Relaxed structures from a DFT study of Te on Mo's site at the top of the slip by 1/2[11-1] on (112) in Mo (Im-3m)

They can include metastable forms and reference structures, such as a clean host or a free molecule. Learned potentials proposed many of the starting structures, and made any amorphous part.

A guest at one site (Mo101Te), relaxed in r2SCAN with the slip held:
102
Lattice="0 -8.9119 0 8.1861 4.4559 0 0.6458 -2.228 22.0509" pbc="T T T"
Mo 0.911 -6.685 0.542
Mo 3.638 -6.685 0.543
Mo 0.909 -2.228 0.541
Mo 3.636 -2.227 0.542
Mo 6.368 -2.229 0.542
Mo 6.368 2.23 0.541
Mo 1.816 -4.456 1.826
Mo 4.549 -4.456 1.829
Mo 7.276 -4.457 1.825
Mo 1.82 0 1.831
Mo 4.55 0 1.825
Mo 7.275 0.001 1.827
Mo 2.731 -6.687 3.114
Mo 2.731 -2.226 3.113
Mo 5.456 -2.227 3.114
Mo 8.186 -2.229 3.112
Mo 5.457 2.226 3.116
Mo 8.184 2.23 3.112
Mo 0.912 -8.912 4.397
Mo 0.908 -4.456 4.396
Mo 3.634 -4.456 4.393
Mo 6.37 -4.456 4.411
Mo 3.638 0 4.402
Mo 6.368 0 4.404
Mo 1.817 -6.678 5.684
Mo 4.55 -6.683 5.69
Mo 1.817 -2.233 5.683
Mo 4.551 -2.229 5.69
Mo 7.276 -2.235 5.674
Mo 7.277 2.235 5.675
Mo 2.726 -4.456 6.944
Mo 5.423 -4.456 6.945
Mo 8.166 -4.455 6.954
Mo 2.751 -0.001 6.95
Mo 5.491 0 6.966
Mo 8.188 0 6.952
Mo 0.901 -6.673 8.239
Mo 0.9 -2.24 8.238
Mo 3.657 -2.233 8.248
Mo 3.656 -6.678 8.251
Mo 6.358 -2.246 8.251
Mo 6.357 2.247 8.25
Mo 1.804 -4.452 9.501
Mo 4.49 -4.454 9.528
Mo 7.117 -4.461 9.522
Mo 4.719 0.004 9.53
Mo 7.316 -0.001 9.549
Te 1.842 -8.916 9.568
Mo 7.014 -2.203 11.046
Mo 7.006 2.203 11.049
Mo 1.519 -6.612 11.056
Mo 4.326 -6.636 11.058
Mo 1.515 -2.304 11.059
Mo 4.324 -2.271 11.057
Mo 2.47 -8.911 12.304
Mo 2.473 -4.456 12.33
Mo 5.2 -4.454 12.321
Mo 5.186 0 12.303
Mo 7.929 -0.002 12.346
Mo 7.902 -4.457 12.36
Mo 0.647 -6.68 13.61
Mo 3.379 -6.681 13.614
Mo 6.099 -6.692 13.624
Mo 0.646 -2.23 13.612
Mo 3.377 -2.231 13.614
Mo 6.099 -2.222 13.622
Mo 1.559 -8.911 14.876
Mo 1.559 -4.457 14.885
Mo 4.288 -4.456 14.885
Mo 7.014 -4.454 14.88
Mo 4.273 -0.001 14.869
Mo 7.011 -0.001 14.88
Mo 2.464 -6.684 16.167
Mo 5.195 -6.686 16.171
Mo 2.463 -2.228 16.168
Mo 5.193 -2.226 16.171
Mo 7.924 -2.229 16.171
Mo 7.923 2.229 16.17
Mo 0.646 -8.912 17.453
Mo 3.375 -8.911 17.454
Mo 0.645 -4.455 17.455
Mo 3.376 -4.456 17.456
Mo 6.106 -4.457 17.457
Mo 6.099 0 17.451
Mo 1.555 -6.684 18.741
Mo 4.284 -6.684 18.74
Mo 7.014 -6.685 18.743
Mo 1.555 -2.227 18.74
Mo 4.284 -2.228 18.74
Mo 7.013 -2.228 18.742
Mo 2.465 -8.911 20.025
Mo 2.466 -4.455 20.026
Mo 5.195 -4.458 20.026
Mo 7.923 -4.456 20.025
Mo 5.194 0.001 20.025
Mo 7.92 -0.001 20.024
Mo 0.646 -6.684 21.308
Mo 3.376 -6.684 21.309
Mo 6.101 -6.683 21.309
Mo 0.648 -2.228 21.311
Mo 3.375 -2.228 21.308
Mo 6.102 -2.229 21.31

A guest at one site (Mo101Te), relaxed in r2SCAN with the slip held:
102
Lattice="0 -8.9119 0 8.1861 4.4559 0 0.6458 -2.228 22.0509" pbc="T T T"
Mo 0.91 -6.685 0.544
Mo 3.641 -6.684 0.537
Mo 0.907 -2.227 0.539
Mo 3.641 -2.228 0.543
Mo 6.365 -2.228 0.54
Mo 6.366 2.229 0.54
Mo 1.822 -4.458 1.826
Mo 4.544 -4.457 1.825
Mo 7.277 -4.455 1.824
Mo 1.823 0.002 1.827
Mo 4.545 0.001 1.827
Mo 7.278 -0.001 1.824
Mo 2.723 -6.685 3.118
Mo 2.726 -2.229 3.109
Mo 5.465 -2.227 3.125
Mo 8.183 -2.227 3.103
Mo 5.459 2.228 3.118
Mo 8.187 2.228 3.11
Mo 0.91 -8.919 4.394
Mo 3.642 -4.451 4.392
Mo 6.362 -4.454 4.39
Mo 0.91 -4.45 4.394
Mo 3.643 -0.006 4.394
Mo 6.362 -0.001 4.389
Mo 1.83 -6.684 5.661
Mo 4.561 -6.684 5.683
Mo 1.826 -2.228 5.677
Mo 4.526 -2.227 5.685
Mo 7.268 -2.229 5.68
Mo 7.276 2.227 5.681
Mo 5.457 -4.455 6.949
Mo 8.172 -4.491 6.937
Mo 8.17 0.036 6.935
Mo 2.743 -4.457 6.96
Mo 2.744 0 6.958
Mo 5.458 -0.001 6.951
Mo 0.922 -2.227 8.249
Mo 3.647 -2.228 8.234
Mo 6.287 -2.228 8.243
Te 0.884 -6.685 8.346
Mo 3.717 -6.684 8.252
Mo 6.373 2.229 8.251
Mo 4.554 -4.459 9.548
Mo 7.235 -4.489 9.542
Mo 4.552 0.003 9.547
Mo 7.244 0.03 9.544
Mo 1.86 -8.998 9.559
Mo 1.842 -4.367 9.551
Mo 4.254 -2.224 11.019
Mo 7.023 2.23 11.043
Mo 1.639 -6.677 11.05
Mo 4.304 -6.686 11.075
Mo 1.532 -2.232 11.074
Mo 6.953 -2.234 11.068
Mo 2.463 -8.9 12.326
Mo 2.465 -4.467 12.325
Mo 5.19 -4.46 12.327
Mo 7.927 -4.446 12.329
Mo 5.197 0.004 12.328
Mo 7.92 -0.011 12.33
Mo 0.651 -6.684 13.596
Mo 3.38 -6.685 13.617
Mo 6.111 -6.683 13.619
Mo 0.643 -2.228 13.623
Mo 3.366 -2.228 13.608
Mo 6.095 -2.228 13.594
Mo 1.556 -8.909 14.885
Mo 1.554 -4.458 14.884
Mo 4.285 -4.457 14.885
Mo 7.013 -4.45 14.881
Mo 4.284 0.001 14.884
Mo 7.013 -0.007 14.883
Mo 2.462 -6.683 16.164
Mo 5.197 -6.685 16.169
Mo 2.466 -2.227 16.165
Mo 5.192 -2.229 16.167
Mo 7.92 -2.228 16.163
Mo 7.924 2.228 16.169
Mo 0.645 -8.911 17.454
Mo 3.375 -8.914 17.455
Mo 0.646 -4.455 17.455
Mo 3.375 -4.456 17.453
Mo 6.103 -4.455 17.454
Mo 6.104 -0.001 17.454
Mo 1.557 -6.683 18.738
Mo 4.284 -6.684 18.738
Mo 7.011 -6.684 18.741
Mo 1.555 -2.229 18.737
Mo 4.285 -2.228 18.738
Mo 7.013 -2.227 18.74
Mo 2.465 -8.912 20.022
Mo 2.466 -4.456 20.025
Mo 5.193 -4.456 20.023
Mo 7.926 -4.456 20.024
Mo 5.191 0 20.025
Mo 7.922 -0.001 20.023
Mo 0.646 -6.685 21.308
Mo 3.373 -6.684 21.305
Mo 6.106 -6.683 21.305
Mo 0.646 -2.227 21.308
Mo 3.372 -2.228 21.306
Mo 6.104 -2.229 21.305

A guest at one site (Mo101Te), relaxed in r2SCAN with the slip held:
102
Lattice="0 -8.9119 0 8.1861 4.4559 0 0.6458 -2.228 22.0509" pbc="T T T"
Mo 0.911 -6.685 0.537
Mo 3.641 -6.685 0.54
Mo 0.909 -2.227 0.536
Mo 3.641 -2.227 0.539
Mo 6.363 -2.227 0.539
Mo 6.364 2.227 0.539
Mo 1.818 -4.455 1.826
Mo 4.548 -4.457 1.824
Mo 7.284 -4.456 1.835
Mo 1.815 0.001 1.813
Mo 4.544 -0.001 1.829
Mo 7.278 -0.001 1.83
Mo 2.728 -6.675 3.105
Mo 2.729 -2.238 3.104
Mo 5.465 -2.235 3.106
Mo 8.178 -2.231 3.102
Mo 5.464 2.234 3.106
Mo 8.179 2.233 3.102
Mo 3.659 0 4.336
Mo 0.896 -8.913 4.396
Mo 0.907 -4.456 4.402
Mo 3.645 -4.456 4.396
Mo 6.345 -4.456 4.405
Mo 6.379 0.001 4.398
Mo 4.563 -6.673 5.692
Mo 1.803 -6.637 5.658
Mo 1.804 -2.274 5.657
Mo 4.562 -2.239 5.688
Mo 7.278 -2.221 5.686
Mo 7.277 2.22 5.686
Mo 8.123 -4.456 6.95
Mo 2.735 -4.455 6.975
Mo 5.461 -4.454 6.961
Te 2.729 -0.002 6.983
Mo 5.51 0 6.974
Mo 8.186 0 6.962
Mo 0.895 -6.662 8.258
Mo 3.657 -6.632 8.284
Mo 3.657 -2.281 8.291
Mo 0.887 -2.249 8.259
Mo 6.367 -2.222 8.262
Mo 6.367 2.223 8.264
Mo 4.599 -4.457 9.53
Mo 7.27 -4.45 9.543
Mo 7.316 -0.001 9.548
Mo 1.773 -8.913 9.58
Mo 1.798 -4.458 9.56
Mo 4.531 0 9.582
Mo 7.008 -2.243 11.047
Mo 7.006 2.248 11.046
Mo 1.559 -6.679 11.055
Mo 4.284 -6.671 11.053
Mo 1.569 -2.236 11.053
Mo 4.278 -2.243 11.055
Mo 2.467 -8.911 12.323
Mo 2.458 -4.457 12.346
Mo 5.185 -4.456 12.325
Mo 7.925 -4.457 12.318
Mo 5.202 0.002 12.297
Mo 7.924 0.001 12.316
Mo 0.642 -6.688 13.611
Mo 3.378 -6.688 13.611
Mo 6.105 -6.684 13.61
Mo 0.642 -2.225 13.609
Mo 3.377 -2.222 13.611
Mo 6.103 -2.228 13.609
Mo 1.555 -8.912 14.881
Mo 1.557 -4.456 14.881
Mo 4.287 -4.456 14.886
Mo 7.011 -4.457 14.882
Mo 4.283 0 14.883
Mo 7.011 0.001 14.876
Mo 2.463 -6.682 16.166
Mo 5.194 -6.684 16.163
Mo 2.463 -2.229 16.166
Mo 5.194 -2.227 16.166
Mo 7.923 -2.228 16.165
Mo 7.924 2.227 16.166
Mo 3.375 -8.91 17.45
Mo 0.646 -8.911 17.452
Mo 0.642 -4.457 17.451
Mo 3.374 -4.456 17.451
Mo 6.104 -4.457 17.453
Mo 6.105 -0.001 17.45
Mo 1.555 -6.685 18.737
Mo 4.286 -6.684 18.737
Mo 7.012 -6.683 18.737
Mo 1.557 -2.227 18.737
Mo 4.284 -2.228 18.733
Mo 7.01 -2.228 18.74
Mo 2.465 -8.913 20.023
Mo 2.464 -4.455 20.02
Mo 5.192 -4.456 20.021
Mo 7.924 -4.457 20.021
Mo 5.192 0 20.02
Mo 7.924 0.001 20.019
Mo 0.645 -6.683 21.305
Mo 3.373 -6.683 21.305
Mo 6.105 -6.684 21.308
Mo 0.643 -2.228 21.305
Mo 3.374 -2.229 21.309
Mo 6.106 -2.228 21.298

A guest at one site (Mo101Te), relaxed in r2SCAN with the slip held:
102
Lattice="0 -8.9119 0 8.1861 4.4559 0 0.6458 -2.228 22.0509" pbc="T T T"
Te 0.91 -6.684 0.543
Mo 3.694 -6.684 0.547
Mo 0.909 -2.228 0.544
Mo 3.642 -2.229 0.545
Mo 6.312 -2.228 0.542
Mo 6.362 2.228 0.545
Mo 4.547 -4.453 1.842
Mo 7.261 -4.466 1.842
Mo 4.546 -0.002 1.841
Mo 7.261 0.011 1.843
Mo 1.836 -4.409 1.859
Mo 1.836 -0.05 1.86
Mo 2.739 -6.684 3.141
Mo 2.733 -2.228 3.125
Mo 5.443 -2.228 3.131
Mo 5.48 2.228 3.12
Mo 8.179 2.228 3.132
Mo 8.17 -2.229 3.175
Mo 0.909 -8.922 4.422
Mo 3.643 -4.46 4.423
Mo 6.361 -4.461 4.421
Mo 0.911 -4.446 4.422
Mo 3.644 0.004 4.423
Mo 6.361 0.005 4.419
Mo 1.821 -6.685 5.711
Mo 4.541 -6.684 5.691
Mo 1.823 -2.228 5.7
Mo 4.547 -2.228 5.696
Mo 7.277 -2.227 5.701
Mo 7.278 2.227 5.702
Mo 2.728 -4.458 6.974
Mo 5.461 -4.455 6.971
Mo 8.184 -4.455 6.972
Mo 2.728 0.001 6.975
Mo 5.46 -0.001 6.972
Mo 8.184 -0.001 6.971
Mo 0.907 -6.683 8.255
Mo 3.642 -6.683 8.259
Mo 0.91 -2.229 8.26
Mo 3.64 -2.229 8.261
Mo 6.365 -2.228 8.266
Mo 6.364 2.228 8.254
Mo 1.822 -8.909 9.535
Mo 1.817 -4.456 9.539
Mo 4.546 -4.459 9.538
Mo 7.276 -4.456 9.541
Mo 4.548 0.001 9.541
Mo 7.278 0 9.541
Mo 1.555 -6.682 11.039
Mo 4.28 -6.684 11.041
Mo 1.558 -2.227 11.038
Mo 4.288 -2.23 11.039
Mo 7.01 -2.227 11.041
Mo 7.014 2.226 11.037
Mo 2.463 -8.913 12.311
Mo 2.465 -4.455 12.318
Mo 5.193 -4.456 12.315
Mo 7.924 -4.456 12.316
Mo 5.192 0 12.32
Mo 7.924 0.001 12.316
Mo 0.646 -6.685 13.603
Mo 3.373 -6.684 13.601
Mo 6.104 -6.683 13.6
Mo 0.644 -2.227 13.601
Mo 3.374 -2.228 13.6
Mo 6.105 -2.228 13.601
Mo 1.556 -8.911 14.873
Mo 1.554 -4.455 14.871
Mo 4.288 -4.456 14.873
Mo 7.011 -4.457 14.872
Mo 4.285 0 14.865
Mo 7.01 0 14.871
Mo 2.468 -6.685 16.157
Mo 5.19 -6.683 16.157
Mo 2.467 -2.228 16.156
Mo 5.19 -2.229 16.158
Mo 7.924 -2.229 16.155
Mo 7.923 2.23 16.154
Mo 0.644 -8.912 17.433
Mo 3.373 -8.913 17.444
Mo 0.643 -4.456 17.445
Mo 3.373 -4.455 17.443
Mo 6.106 0 17.449
Mo 6.109 -4.456 17.454
Mo 1.556 -6.675 18.723
Mo 4.29 -6.679 18.725
Mo 7.007 -6.679 18.723
Mo 1.554 -2.237 18.724
Mo 4.29 -2.233 18.726
Mo 7.007 -2.233 18.722
Mo 2.481 -8.912 19.964
Mo 2.473 -4.455 20.013
Mo 5.173 -4.456 20.024
Mo 7.91 -4.455 20.003
Mo 5.207 0 20.012
Mo 7.918 0 20.019
Mo 3.391 -6.675 21.301
Mo 6.104 -6.687 21.301
Mo 0.629 -6.634 21.279
Mo 0.628 -2.277 21.281
Mo 3.391 -2.238 21.299
Mo 6.104 -2.226 21.301

A guest at one site (Mo101Te), relaxed in r2SCAN with the slip held:
102
Lattice="0 -8.9119 0 8.1861 4.4559 0 0.6458 -2.228 22.0509" pbc="T T T"
Mo 0.927 -6.735 0.574
Mo 3.637 -6.687 0.554
Mo 0.928 -2.18 0.573
Mo 3.637 -2.224 0.556
Mo 6.35 -2.236 0.555
Mo 6.35 2.237 0.556
Mo 4.571 -4.456 1.831
Mo 7.269 -4.456 1.843
Mo 1.822 0.001 1.838
Mo 4.534 0.001 1.845
Mo 1.831 -4.456 1.851
Mo 7.26 0 1.889
Mo 2.734 -6.678 3.135
Mo 2.735 -2.234 3.135
Mo 5.452 -2.234 3.134
Mo 8.185 -2.237 3.135
Mo 5.452 2.233 3.133
Mo 8.187 2.238 3.134
Mo 0.913 -8.912 4.412
Mo 0.912 -4.456 4.426
Mo 3.632 -4.455 4.403
Mo 6.368 -4.457 4.415
Mo 3.636 -0.001 4.41
Mo 6.369 0.001 4.414
Mo 1.818 -6.683 5.702
Mo 4.55 -6.684 5.7
Mo 1.819 -2.229 5.703
Mo 4.551 -2.228 5.7
Mo 7.274 -2.227 5.7
Mo 7.274 2.227 5.7
Mo 2.731 -4.457 6.969
Mo 5.454 -4.456 6.966
Mo 8.187 -4.456 6.97
Mo 2.731 0 6.971
Mo 5.456 0.001 6.976
Mo 8.184 -0.001 6.968
Mo 0.908 -6.682 8.256
Mo 3.636 -6.683 8.26
Mo 0.912 -2.23 8.256
Mo 3.639 -2.231 8.259
Mo 6.367 -2.228 8.261
Mo 6.367 2.23 8.26
Mo 1.819 -8.915 9.532
Mo 1.814 -4.455 9.535
Mo 4.549 -4.457 9.537
Mo 7.277 -4.458 9.531
Mo 4.551 0 9.534
Mo 7.278 0.004 9.54
Mo 1.554 -6.688 11.031
Mo 4.281 -6.684 11.037
Mo 1.555 -2.226 11.039
Mo 4.282 -2.227 11.034
Mo 7.018 -2.229 11.035
Mo 7.013 2.231 11.039
Mo 2.465 -8.913 12.31
Mo 2.465 -4.456 12.309
Mo 5.193 -4.453 12.311
Mo 7.92 -4.454 12.314
Mo 5.196 -0.001 12.31
Mo 7.923 -0.002 12.314
Mo 0.648 -6.683 13.602
Mo 3.376 -6.685 13.594
Mo 6.1 -6.684 13.6
Mo 0.645 -2.228 13.6
Mo 3.378 -2.228 13.604
Mo 6.101 -2.227 13.601
Mo 1.558 -8.911 14.87
Mo 1.558 -4.457 14.87
Mo 4.281 -4.456 14.87
Mo 7.013 -4.455 14.867
Mo 4.282 0 14.87
Mo 7.013 -0.001 14.869
Mo 7.92 -2.228 16.144
Mo 2.463 -6.685 16.156
Mo 5.196 -6.683 16.16
Mo 2.464 -2.227 16.155
Mo 5.199 -2.229 16.167
Mo 7.919 2.229 16.159
Mo 0.645 -8.922 17.436
Mo 3.38 -8.917 17.438
Mo 3.38 -4.45 17.437
Mo 0.647 -4.447 17.435
Mo 6.097 -4.45 17.436
Mo 6.098 -0.006 17.435
Mo 1.571 -6.684 18.681
Mo 4.298 -6.685 18.725
Mo 7.01 -6.685 18.733
Mo 1.562 -2.227 18.727
Mo 4.261 -2.228 18.739
Mo 7.001 -2.227 18.719
Mo 2.481 -8.921 20.015
Mo 5.194 -4.46 20.015
Mo 7.904 -4.504 19.998
Mo 2.482 -4.448 20.015
Mo 5.195 0.003 20.017
Mo 7.905 0.051 19.996
Te 0.646 -6.684 21.311
Mo 3.43 -6.684 21.313
Mo 6.098 -6.683 21.311
Mo 0.646 -2.228 21.311
Mo 3.38 -2.229 21.311
Mo 6.048 -2.228 21.309
